Relaxed structures: amorphous SiO2/HfO2 with an oxide layer of 50% Pa and 50% Ta

Each slab has the added oxide between SiO2 below and HfO2 above. Learned potentials melted, quenched and relaxed it. DFT then relaxed only its middle, for up to 12 steps.

A slab (Hf24O116Pa4Si24Ta4), relaxed in r2SCAN:
172
Lattice="10.5 0 0 0 10.5 0 0 0 30" pbc="T T F"
O 4.412 6.795 5.423
O 7.144 5.593 5.524
O 6.762 8.245 5.562
O 9.366 8.758 5.571
O 7.743 0.365 5.756
O 1.712 7.989 5.753
Si 6.051 6.814 5.938
O 9.973 4.476 6.005
O 1.966 5.513 5.959
Si 2.872 6.86 6.143
Si 7.913 9.271 6.151
O 7.751 3.126 6.301
Si 8.308 4.665 6.327
O 5.55 1.588 6.432
Si 0.274 8.526 6.391
Si 7.18 1.645 6.632
Si 0.908 4.649 6.864
O 0.64 10.018 6.882
O 3.124 0.401 6.983
O 1.903 3.441 7.387
O 5.881 6.712 7.549
Si 4.538 0.977 7.55
O 10.245 7.582 7.59
O 8.402 5.485 7.725
O 3.268 7.054 7.721
O 7.734 9.245 7.8
Si 1.796 0.036 7.853
O 4.245 4.676 7.925
O 7.498 1.3 8.21
O 0.429 5.288 8.297
Si 4.544 6.226 8.307
Si 3.195 3.532 8.399
Si 9.655 6.299 8.375
O 5.365 10.351 8.4
O 4.045 2.17 8.508
O 1.057 1.199 8.747
Si 6.973 10.341 8.758
O 2.264 9.379 8.898
O 2.567 3.955 9.825
O 9.2 6.876 9.771
O 5.029 6.286 9.927
Si 0.334 0.945 10.162
O 9.633 10.362 10.222
O 7.111 10.036 10.303
Si 2.213 9.402 10.546
O 10.183 2.345 10.576
O 1.539 0.308 11.064
O 3.709 9.361 11.085
O 1.301 8.213 11.158
Si 8.87 7.026 11.317
Si 8.42 10.032 11.258
Si 2.377 4.337 11.365
Si 5.805 6.472 11.369
O 7.463 6.168 11.524
O 2.345 5.938 11.611
O 8.633 8.53 11.806
O 5.672 7.959 11.914
Si 10.236 2.947 12.069
O 3.589 3.541 12.104
O 1.009 3.918 12.075
O 10.132 6.43 12.141
Si 1.208 6.97 12.208
O 8.875 3.766 12.369
Si 4.673 9.155 12.367
O 8.199 0.56 12.474
O 5.338 5.424 12.541
O 5.477 0.02 12.655
O 0.063 1.752 13.087
Si 4.722 4.007 13.133
O 6.071 3.113 13.255
O 3.815 8.651 13.635
O 1.521 7.289 13.732
Pa 7.813 4.758 13.862
Pa 6.781 0.947 14.052
Hf 1.129 1.191 14.607
O 4.087 4.17 14.597
O 7.54 6.731 14.626
O 7.076 9.429 14.67
O 1.338 9.68 14.779
O 9.571 4.76 14.884
O 7.992 2.846 14.981
O 4.93 0.993 15.095
O 1.553 3.072 15.054
Ta 2.668 8.152 15.12
Si 7.668 8.145 15.504
O 9.979 1.039 15.693
O 2.978 6.351 15.667
Ta 2.622 4.481 15.863
O 9.226 8.479 15.86
O 4.034 9.102 16.183
Pa 9.611 3.301 16.413
Hf 0.13 9.624 16.543
O 1.715 0.802 16.716
Ta 5.053 0.109 16.775
O 6.867 0.773 16.802
O 0.909 4.729 16.884
O 6.874 8.044 16.9
O 1.576 8.249 16.853
O 7.896 4.446 17.131
O 3.271 3.913 17.464
O 4.225 1.415 17.791
O 8.988 2.279 18.246
O 0.526 9.809 18.6
O 8.424 9.804 18.633
Pa 2.164 1.104 18.671
O 0.907 2.91 18.729
O 5.874 6.176 18.703
O 3.116 6.418 18.704
O 5.811 9.855 18.655
Hf 7.333 1.052 18.827
O 6.362 2.976 18.848
Hf 1.839 4.804 18.834
Ta 7.216 4.799 18.849
O 8.347 6.436 18.775
O 0.583 6.45 18.81
O 3.159 9.709 18.78
Hf 7.209 8.138 18.876
Hf 1.957 8.044 18.992
O 3.503 4.35 20.127
O 8.685 4.42 20.114
Hf 9.954 2.734 20.189
Hf 4.519 6.278 20.214
Hf 9.775 9.84 20.248
Hf 4.878 2.845 20.268
Hf 9.764 6.376 20.258
Hf 4.571 9.783 20.283
O 3.522 1.25 20.363
O 8.692 1.123 20.453
O 3.447 8.042 20.546
O 8.684 8.137 20.496
O 6.04 1.042 20.626
O 0.748 1.059 20.622
O 5.962 8.096 20.593
O 0.707 4.611 20.654
O 6.016 4.642 20.716
O 0.729 8.168 20.675
O 4.867 2.845 22.348
O 10.121 2.844 22.324
O 4.866 6.344 22.347
O 10.12 6.342 22.324
O 4.866 9.844 22.348
O 10.119 9.843 22.324
O 2.149 2.837 22.533
O 7.394 2.846 22.531
O 2.148 6.339 22.53
O 7.393 6.344 22.532
O 2.149 9.839 22.533
O 7.391 9.845 22.534
Hf 1.034 1.088 22.812
Hf 6.279 1.095 22.829
Hf 1.034 4.588 22.809
Hf 6.279 4.594 22.83
Hf 1.034 8.089 22.809
Hf 6.279 8.093 22.829
Hf 3.614 2.838 23.931
Hf 8.871 2.843 23.912
Hf 3.613 6.338 23.929
Hf 8.871 6.342 23.911
Hf 3.614 9.838 23.931
Hf 8.87 9.843 23.911
O 4.909 1.092 24.303
O 7.723 1.096 24.346
O 10.162 1.093 24.279
O 2.466 4.588 24.347
O 4.91 4.592 24.305
O 7.725 4.595 24.348
O 10.165 4.59 24.28
O 2.466 8.088 24.347
O 4.91 8.09 24.304
O 7.724 8.093 24.346
O 10.163 8.094 24.278
O 2.466 1.088 24.352

A slab (Hf24O116Pa4Si24Ta4), relaxed in r2SCAN:
172
Lattice="10.5 0 0 0 10.5 0 0 0 30" pbc="T T F"
O 4.008 6.889 5.307
O 0.987 2.714 5.445
O 1.86 5.415 5.433
O 1.375 8.033 5.49
O 0.278 0.039 5.637
O 5.607 4.732 5.677
O 6.736 7.254 5.691
O 9.162 8.438 5.845
Si 2.464 6.873 5.903
O 5.872 1.86 6.028
Si 5.41 6.345 6.001
Si 0.933 4.253 6.066
Si 0.179 8.973 6.144
O 9.908 4.815 6.172
Si 1.073 1.298 6.296
O 6.916 9.828 6.29
O 2.594 0.757 6.517
Si 6.163 3.413 6.494
O 7.766 3.491 6.513
Si 7.649 8.38 6.482
Si 6.219 0.589 7.025
Si 8.824 4.387 7.312
O 2.664 7.051 7.523
O 1.383 4.031 7.596
O 5.21 6.527 7.599
O 4.829 0.07 7.721
O 0.377 8.959 7.742
O 0.527 1.597 7.826
Si 3.307 0.58 7.972
O 5.564 3.476 7.995
O 8.032 5.595 7.992
O 7.292 1.156 8.137
O 7.77 8.082 8.093
Si 3.836 6.4 8.45
O 3.392 2.081 8.595
Si 0.557 3.048 8.575
O 9.531 3.603 8.553
O 3.46 4.846 8.573
Si 4.21 3.451 8.858
O 2.446 10.055 8.935
Si 7.924 6.792 9.044
Si 1.123 9.152 9.151
Si 7.57 1.036 9.719
O 4.069 7.15 9.832
O 9.274 6.83 9.905
O 1.265 7.683 9.882
O 1.162 3.149 10.031
O 6.705 6.603 10.075
O 0.223 9.971 10.222
O 8.954 1.662 10.313
O 7.417 10.009 10.337
O 6.406 1.889 10.463
O 4.454 3.626 10.475
Si 5.319 6.946 10.84
Si 0.102 6.98 10.792
O 0.544 5.506 11.308
Si 1.07 3.951 11.439
O 5.522 8.439 11.466
Si 6.711 9.501 11.702
Si 0.236 9.67 11.822
Si 9.341 1.852 11.895
O 4.936 5.759 11.856
O 10.197 8.081 11.975
Si 6.347 1.946 12.068
O 2.534 3.944 12.055
Si 4.207 4.206 12.084
O 10.411 3.035 12.204
O 9.812 0.387 12.431
O 6.085 0.356 12.493
O 1.698 9.674 12.469
O 7.893 2.266 12.645
O 5.371 3.028 12.711
O 7.592 8.955 12.935
O 8.188 5.237 13.539
O 3.982 4.717 13.759
O 2.933 7.352 14.166
O 5.904 7.479 14.242
O 4.259 10.017 14.213
Hf 2.483 9.362 14.265
Pa 8.418 7.101 14.353
Hf 6.184 9.631 14.552
Ta 4.586 6.207 14.685
O 0.028 7.226 14.751
O 0.753 10.435 14.908
Pa 7.586 3.646 15
O 6.983 0.831 15.34
O 9.361 2.419 15.332
O 6.095 4.956 15.251
O 7.89 8.586 15.545
Hf 1.628 6.86 15.81
Ta 0.319 1.322 15.985
O 1.955 2.123 15.976
O 2.126 4.986 15.954
O 8.673 5.339 16.011
O 2.429 8.728 16.345
O 4.166 6.744 16.454
O 5.446 9.681 16.541
O 6.79 2.883 16.956
Pa 6.712 0.715 17.448
O 0.511 6.601 17.53
O 0.127 3.544 17.627
Pa 2.296 3.634 17.565
Hf 4.066 8.525 17.592
O 0.307 0.525 17.712
O 4.269 3.63 17.701
Hf 9.552 5.149 17.758
O 8.256 1.378 18.623
O 7.845 4.739 18.674
Hf 5.999 3.699 18.809
O 5.908 8.778 18.922
O 3.288 9.968 18.86
O 5.422 1.588 19.002
O 3.266 7.34 19.047
O 2.273 1.906 19.2
O 2.202 5 19.373
Ta 1.134 0.239 19.454
O 5.406 5.434 19.459
Hf 1.144 6.807 19.482
O 1.035 8.831 19.612
O 9.871 5.929 19.797
Hf 3.871 1.464 20.409
Hf 3.785 5.536 20.524
O 10.231 0.639 20.62
Hf 8.442 1.724 20.611
O 7.067 3.293 20.602
Hf 8.223 5.066 20.676
Ta 6.528 8.7 20.661
Hf 3.165 8.771 20.674
O 7.538 7.118 20.793
O 7.518 10.303 20.788
O 4.314 3.447 20.868
O 9.577 3.484 21.049
O 2.309 0.141 21.062
O 4.837 7.386 21.145
O 4.863 10.197 21.105
O 2.139 6.992 21.226
O 3.566 1.76 22.728
O 8.816 1.763 22.717
O 3.566 5.259 22.728
O 8.82 5.265 22.714
O 3.562 8.767 22.729
O 8.816 8.774 22.714
O 0.848 1.764 22.92
O 6.094 1.761 22.922
O 0.848 5.262 22.916
O 6.094 5.264 22.914
O 0.845 8.766 22.921
O 6.092 8.764 22.915
Hf 4.977 0.013 23.211
Hf 10.231 0.016 23.202
Hf 4.98 3.512 23.208
Hf 10.233 3.512 23.199
Hf 4.979 7.013 23.209
Hf 10.235 7.013 23.197
Hf 2.317 1.761 24.314
Hf 7.571 1.762 24.305
Hf 2.316 5.259 24.312
Hf 7.57 5.264 24.299
Hf 2.315 8.763 24.315
Hf 7.569 8.765 24.3
O 1.17 0.014 24.735
O 3.613 0.012 24.69
O 6.423 0.011 24.733
O 8.865 0.016 24.677
O 1.169 3.513 24.735
O 3.614 3.509 24.684
O 6.425 3.517 24.73
O 8.864 3.515 24.67
O 1.172 7.011 24.73
O 3.614 7.012 24.684
O 6.425 7.015 24.728
O 8.867 7.016 24.667

A slab (Hf24O116Pa4Si24Ta4), relaxed in r2SCAN:
172
Lattice="10.5 0 0 0 10.5 0 0 0 30" pbc="T T F"
O 7.545 0.778 5.345
O 10.329 0.141 5.461
O 1.851 8.677 5.573
O 4.796 1.503 5.689
O 2.276 0.732 5.839
O 2.401 5.958 5.791
O 6.737 3.185 5.857
Si 8.825 0.057 6.073
Si 6.364 1.635 6.102
O 4.416 7.71 6.074
O 8.548 8.969 6.068
Si 2.773 7.508 6.226
Si 1.202 10.078 6.166
O 2.776 3.269 6.349
O 6.147 5.694 6.269
Si 3.366 1.736 6.456
O 0.393 4.509 6.805
Si 2.027 4.667 6.759
Si 6.69 4.343 6.969
O 9.346 6.672 7.009
Si 5.548 6.995 7.03
Si 8.456 7.984 7.334
O 8.212 4.478 7.512
O 6.854 7.806 7.542
O 8.913 0.657 7.605
Si 9.656 5.201 7.62
O 6.475 1.238 7.684
O 2.497 7.604 7.826
O 0.888 9.844 7.757
O 3.584 1.217 7.971
O 5.593 3.934 8.112
O 2.55 5.073 8.247
O 4.798 6.534 8.391
O 9.142 8.653 8.639
Si 7.773 1.135 8.668
Si 3.217 6.475 8.737
Si 0.05 9.358 9.059
O 10.115 5.268 9.168
O 8.396 2.495 9.331
Si 3.83 1.202 9.575
Si 5.433 3.698 9.712
O 5.133 2.121 9.893
O 10.187 0.07 10.02
O 7.35 0.243 9.951
O 0.968 8.409 9.981
O 4.225 10.238 10.186
O 6.81 4.246 10.336
O 2.89 6.729 10.288
O 2.528 1.714 10.387
Si 8.073 3.324 10.707
O 1.312 3.987 10.713
O 4.291 4.326 10.691
Si 0.023 4.927 10.674
Si 1.583 7.355 10.998
O 9.197 4.293 11.331
Si 1.596 2.561 11.425
O 0.422 6.314 11.409
Si 7.397 0.663 11.538
O 0.089 1.945 11.547
Si 10.204 0.391 11.608
O 5.372 8.375 11.736
Si 4.751 9.881 11.686
O 7.6 2.244 11.794
O 5.98 0.299 12.193
O 8.733 10.485 12.178
Si 4.492 4.608 12.288
O 5.703 5.665 12.393
O 2.106 7.921 12.449
O 0.862 10.084 12.352
O 3.526 10.081 12.735
O 2.171 2.677 12.911
O 3.108 5.225 12.874
Si 2.094 9.454 13.135
Ta 5.939 7.342 13.221
O 4.936 3.418 13.332
O 7.818 6.671 13.711
O 0.37 4.884 13.84
O 0.071 1.444 14.226
O 4.378 7.235 14.157
Pa 2.295 6.365 14.405
O 6.538 8.835 14.357
Ta 9.288 5.792 14.521
O 8.431 4.091 14.605
O 0.229 7.222 14.722
O 1.869 9.251 14.698
Pa 1.05 2.86 14.832
Ta 4.758 3.337 15.232
O 3.277 2.328 15.589
O 4.254 5.007 15.771
O 1.854 4.752 15.919
O 8.865 8.47 15.987
Hf 0.414 8.724 16.133
Ta 7.055 8.783 16.113
O 6.332 2.965 16.233
O 9.241 5.64 16.433
O 2.501 7.227 16.381
O 10.258 0.068 16.481
Hf 8.269 3.706 16.539
O 6.363 10.476 16.541
O 9.965 2.752 16.613
O 6.1 7.361 16.904
Hf 2.795 5.666 17.502
O 0.401 7.822 17.943
Pa 10.015 1.052 18.221
O 8.026 2.267 18.195
O 1.401 2.326 18.349
Pa 6.254 0.963 18.43
O 4.454 2.302 18.381
O 7.96 4.807 18.359
O 4.592 5.171 18.423
O 8.118 10.142 18.401
O 1.374 10.21 18.414
O 1.101 5.135 18.478
O 4.443 10.163 18.494
Hf 6.383 6.223 18.615
O 8.111 7.368 18.588
Hf 9.793 6.237 18.668
Hf 2.883 1.044 18.929
O 2.869 7.693 19.453
Hf 1.114 8.737 19.825
O 6.02 7.632 19.917
O 9.876 2.433 19.968
Hf 8.083 3.508 19.983
Hf 1.173 3.66 19.952
Hf 4.543 3.699 19.964
Hf 4.425 8.816 19.992
Hf 8.19 8.861 19.958
O 6.334 2.417 20.109
O 9.97 7.566 20.238
O 9.775 4.916 20.338
O 9.889 10.122 20.284
O 2.873 2.383 20.396
O 2.857 4.863 20.428
O 6.364 4.938 20.382
O 6.383 10.149 20.354
O 2.801 10.14 20.485
O 1.092 3.764 22.065
O 4.593 3.763 22.062
O 8.096 3.765 22.06
O 1.085 9.015 22.057
O 4.594 9.013 22.057
O 8.104 9.015 22.057
O 8.095 1.042 22.248
O 8.093 6.291 22.249
O 1.092 1.042 22.252
O 4.594 1.039 22.253
O 1.091 6.289 22.253
O 4.592 6.288 22.254
Hf 2.84 5.174 22.547
Hf 6.343 5.175 22.544
Hf 9.841 5.173 22.545
Hf 2.841 10.428 22.54
Hf 6.346 10.426 22.539
Hf 9.844 10.423 22.542
Hf 1.092 2.508 23.647
Hf 4.594 2.51 23.644
Hf 8.095 2.509 23.642
Hf 1.09 7.762 23.641
Hf 4.593 7.761 23.641
Hf 8.095 7.761 23.64
O 2.843 3.804 24.02
O 6.345 3.803 24.015
O 9.839 3.801 24.018
O 2.839 9.054 24.009
O 6.346 9.053 24.009
O 9.844 9.053 24.02
O 2.843 1.362 24.068
O 6.344 1.361 24.067
O 9.843 1.358 24.07
O 2.841 6.614 24.069
O 6.343 6.613 24.067
O 9.84 6.609 24.069

A slab (Hf24O116Pa4Si24Ta4), relaxed in r2SCAN:
172
Lattice="10.5 0 0 0 10.5 0 0 0 30" pbc="T T F"
O 3.939 5.173 5.318
O 6.318 6.711 5.295
O 1.421 1.264 5.549
O 8.316 8.392 5.473
O 9.181 1.003 5.615
O 1.202 4.577 5.613
O 3.978 0.631 5.75
O 0.269 9.429 5.749
O 8.992 4.563 5.811
O 10.44 6.802 5.821
O 5.67 9.144 5.781
O 6.534 1.057 5.974
Si 5.37 5.598 5.986
Si 0.126 0.5 6.132
O 6.305 4.277 6.143
Si 6.825 8.054 6.056
Si 2.709 4.539 6.205
Si 9.786 8.22 6.18
Si 10.389 5.257 6.294
Si 5.329 0.082 6.424
Si 2.78 1.459 6.418
O 3.137 3.019 6.503
Si 7.97 1.132 6.696
Si 7.769 4.099 6.801
O 8.038 2.604 7.331
O 4.993 6.322 7.387
O 2.613 5.385 7.59
O 0.086 0.824 7.744
O 7.034 8.044 7.685
O 9.595 8.329 7.795
O 8.042 10.459 7.808
O 2.591 0.856 7.919
O 10.423 5.112 7.928
O 5.168 0.045 8.047
O 7.86 4.992 8.151
Si 3.793 6.082 8.43
Si 8.206 8.943 8.374
Si 1.27 0.757 8.846
Si 9.235 4.966 9.02
O 3.193 7.37 9.19
O 4.357 5.01 9.507
Si 5.028 0.094 9.65
O 1.567 2.087 9.802
O 8.055 8.654 9.924
O 1.193 10.073 9.949
O 9.215 6.311 9.974
O 4.152 1.4 10.081
O 9.546 3.805 10.063
O 6.503 0.327 10.186
O 4.558 9.17 10.341
Si 3.562 7.917 10.673
Si 2.857 2.079 10.801
Si 8.434 7.395 10.853
O 7.688 2.461 11.027
Si 4.203 4.9 11.101
Si 7.372 0.943 11.37
O 3.23 3.582 11.379
O 8.732 0.076 11.484
Si 9.033 3.267 11.541
O 3.856 6.5 11.539
O 7.061 6.744 11.469
Si 1.657 10.04 11.538
O 2.447 8.607 11.62
O 2.522 0.891 11.93
O 5.59 4.575 11.851
O 9.251 8.036 12.101
Si 6.898 5.396 12.337
O 8.26 4.537 12.382
O 10.008 2.557 12.501
Si 9.404 9.599 12.567
O 0.482 9.907 12.605
O 6.577 0.846 12.785
O 6.693 5.671 13.945
O 8.725 9.874 14.011
O 2.907 9.501 14.287
O 3.313 5.167 14.547
Hf 7.355 0.658 14.556
O 2.155 2.037 14.754
Ta 3.459 0.653 14.948
O 5.38 0.036 15.037
O 7.613 2.59 14.996
O 1.008 7.024 14.977
Pa 2.979 7.379 14.975
Ta 7.552 4.456 15.136
O 4.481 2.426 15.461
Ta 2.793 3.708 15.538
O 4.824 7.861 15.784
O 9.058 5.105 15.957
O 1.188 4.37 16.29
O 6.33 4.498 16.485
O 7.656 10.486 16.59
O 3.107 0.155 16.706
Pa 0.25 6.191 16.883
Pa 5.605 9.443 17.011
O 2.471 7.199 17.051
Hf 5.433 2.826 17.251
O 3.587 3.912 17.264
O 9.324 7.466 17.426
O 10.492 0.49 17.748
O 5.48 0.801 17.698
Hf 1.818 0.416 18.317
O 7.266 2.622 18.307
Pa 8.48 0.541 18.571
O 6.956 8.929 18.662
O 4.364 8.941 18.835
O 1.59 8.969 18.912
O 1.858 2.379 18.951
O 1.671 5.675 18.972
O 4.642 2.719 19.097
O 9.706 5.565 19.065
O 7.134 5.718 19.087
O 9.545 2.396 19.245
O 4.269 5.779 19.157
Hf 2.957 7.42 19.234
Hf 8.317 7.417 19.312
Hf 3.066 4.036 19.381
O 9.348 9.228 19.398
Hf 8.255 4.023 19.452
O 6.928 0.525 20.244
O 1.573 0.427 20.413
Hf 5.612 9.223 20.505
Hf 0.492 2.182 20.622
Ta 0.461 5.682 20.614
Hf 5.681 5.757 20.595
Hf 0.414 9.243 20.63
Hf 5.688 2.08 20.661
O 6.82 3.854 20.807
O 1.553 7.326 20.826
O 6.815 7.557 20.792
O 1.548 4.067 20.88
O 9.569 7.269 21.003
O 4.274 7.563 21.011
O 4.493 0.453 21.085
O 9.699 0.538 21.096
O 4.257 4.054 21.108
O 9.563 4.137 21.105
O 0.256 2.231 22.718
O 5.507 2.232 22.72
O 0.257 5.741 22.715
O 5.507 5.737 22.719
O 0.258 9.238 22.717
O 5.507 9.238 22.719
O 2.979 2.241 22.913
O 8.229 2.242 22.913
O 2.98 5.741 22.914
O 8.228 5.741 22.912
O 2.979 9.24 22.912
O 8.231 9.239 22.913
Hf 4.095 0.491 23.202
Hf 9.345 0.491 23.201
Hf 4.094 3.991 23.206
Hf 9.343 3.992 23.202
Hf 4.095 7.492 23.203
Hf 9.345 7.491 23.2
Hf 1.509 2.238 24.302
Hf 6.759 2.238 24.304
Hf 1.508 5.74 24.302
Hf 6.76 5.74 24.304
Hf 1.509 9.239 24.302
Hf 6.761 9.239 24.303
O 0.216 0.49 24.674
O 2.656 0.49 24.726
O 5.467 0.491 24.675
O 7.908 0.49 24.726
O 0.216 3.992 24.672
O 2.657 3.99 24.73
O 5.466 3.99 24.677
O 7.907 3.992 24.729
O 0.215 7.492 24.674
O 2.657 7.49 24.727
O 5.466 7.494 24.675
O 7.908 7.488 24.728

A slab (Hf24O116Pa4Si24Ta4), relaxed in r2SCAN:
172
Lattice="10.5 0 0 0 10.5 0 0 0 30" pbc="T T F"
O 1.486 5.811 5.3
O 1.448 0.438 5.594
O 2.027 2.975 5.556
O 0.643 8.482 5.657
O 9.312 0.175 5.975
O 3.98 1.221 5.972
Si 1.259 4.335 6.014
O 6.756 0.891 6.137
O 10.128 4.132 6.053
Si 1.515 7.2 6.209
O 5.111 9.277 6.218
Si 0.287 9.986 6.216
Si 2.407 1.551 6.29
O 3.102 7.544 6.423
Si 5.26 0.381 6.542
Si 8.188 0.898 6.949
Si 4.492 8.036 7.101
O 7.865 5.227 7.23
O 8.543 2.497 7.276
Si 9.067 4.085 7.309
O 5.612 6.841 7.297
O 1.867 4.511 7.517
O 0.76 6.857 7.616
O 0.387 9.993 7.839
O 2.063 1.444 7.92
O 5.217 0.581 8.143
Si 6.961 6.324 8.095
O 8.077 10.421 8.294
Si 0.943 5.465 8.437
O 7.754 7.709 8.528
O 10.018 4.666 8.56
O 4.125 8.691 8.558
Si 0.948 0.635 8.841
Si 7.729 9.169 9.278
Si 4.861 9.972 9.251
O 10.407 1.782 9.382
O 6.616 5.447 9.424
O 1.783 5.676 9.753
O 8.2 3.209 9.93
O 6.251 9.425 9.859
O 1.48 10.422 10.166
Si 7.407 4.523 10.495
Si 9.496 2.429 10.569
O 8.683 9.233 10.592
O 4.007 10.359 10.556
O 8.529 5.454 11.224
Si 2.117 5.91 11.295
Si 2.593 10.482 11.323
O 6.252 3.917 11.45
O 8.979 1.212 11.495
O 10.237 3.522 11.547
O 3.238 7.111 11.461
O 0.625 6.03 11.949
Si 8.888 10.158 11.915
O 2.688 1.391 12.123
O 3.022 4.817 12.065
Si 9.862 5.026 12.088
O 2.178 9.481 12.529
Ta 4.407 6.161 12.73
O 6.239 6.638 12.688
O 10.197 9.629 12.666
O 5.126 1.938 12.909
Si 5.85 3.373 12.917
O 7.703 10.065 13.055
Si 3.651 1.5 13.418
O 4.943 4.512 13.582
O 9.341 5.241 13.614
Si 0.981 9.654 13.654
O 7.212 3.241 13.788
O 3.832 0.079 14.246
O 3.872 7.236 14.16
O 3.043 2.603 14.38
Pa 7.708 6.361 14.393
O 8.899 8.175 14.536
O 0.772 0.466 14.644
O 1.196 8.437 14.712
Ta 7.734 9.765 14.937
O 6.433 8.22 14.991
O 8.239 1.228 15.25
Si 7.534 2.697 15.29
Pa 4.286 8.858 15.42
O 0.895 3.707 15.505
Si 2.455 3.365 15.648
O 6.266 5.458 15.636
O 6.007 10.417 15.719
O 8.521 3.762 15.93
O 3.497 4.557 16.013
O 6.073 2.599 16.125
O 8.812 6.383 16.366
Pa 10.405 7.995 16.473
O 0.879 6.268 16.612
O 8.866 9.657 16.551
Pa 0.288 1.164 16.706
Hf 10.087 4.638 16.83
O 4.384 7.119 16.827
O 2.482 2.316 16.903
Ta 4.943 5.372 16.932
Ta 5.326 1.129 17.122
O 1.199 9.805 17.1
O 3.99 10.115 17.199
O 10.312 2.781 17.742
O 6.679 0.753 18.262
O 6.289 5.184 18.348
O 9.541 0.566 18.631
O 4.373 1.83 18.619
O 1.348 4.632 18.695
O 3.887 4.711 18.655
O 9.209 5.031 18.667
O 1.284 7.913 18.7
O 9.19 8.051 18.7
O 6.665 8.189 18.721
O 1.656 1.091 18.911
Hf 2.543 2.937 19.036
Hf 2.441 9.656 18.976
Hf 7.989 9.797 19.036
Hf 7.772 6.448 19.084
O 3.739 8.024 19.093
Hf 2.472 6.312 19.267
Hf 0.008 1.169 20.321
Hf 10.331 4.482 20.297
Hf 5.261 4.642 20.312
Hf 5.292 8.276 20.312
Hf 5.364 1.304 20.397
O 6.351 2.984 20.415
Hf 10.445 8.039 20.358
O 1.152 2.899 20.518
O 1.085 9.746 20.491
O 6.439 10.024 20.468
O 1.035 6.294 20.649
O 6.328 6.419 20.562
O 3.86 10.069 20.573
O 3.788 2.94 20.745
O 9.192 2.815 20.762
O 3.751 6.182 20.813
O 8.977 6.42 20.776
O 9.042 9.775 20.772
O 4.947 1.123 22.428
O 10.194 1.132 22.416
O 4.951 4.625 22.425
O 10.196 4.629 22.419
O 4.952 8.117 22.431
O 10.199 8.126 22.42
O 2.421 1.118 22.612
O 7.667 1.133 22.62
O 2.421 4.617 22.614
O 7.669 4.634 22.625
O 2.425 8.116 22.619
O 7.669 8.129 22.623
Hf 3.537 2.869 22.905
Hf 8.783 2.882 22.904
Hf 3.539 6.365 22.909
Hf 8.784 6.381 22.909
Hf 3.537 9.868 22.91
Hf 8.782 9.881 22.903
Hf 0.947 1.12 24
Hf 6.199 1.127 24.013
Hf 0.948 4.618 24.003
Hf 6.198 4.628 24.015
Hf 0.949 8.118 24.004
Hf 6.2 8.125 24.018
O 2.096 2.866 24.427
O 4.904 2.877 24.382
O 7.347 2.879 24.435
O 10.155 2.877 24.376
O 2.094 6.365 24.427
O 4.901 6.369 24.39
O 7.346 6.381 24.441
O 10.153 6.376 24.382
O 2.092 9.867 24.427
O 4.901 9.874 24.389
O 7.344 9.879 24.432
O 10.152 9.881 24.374
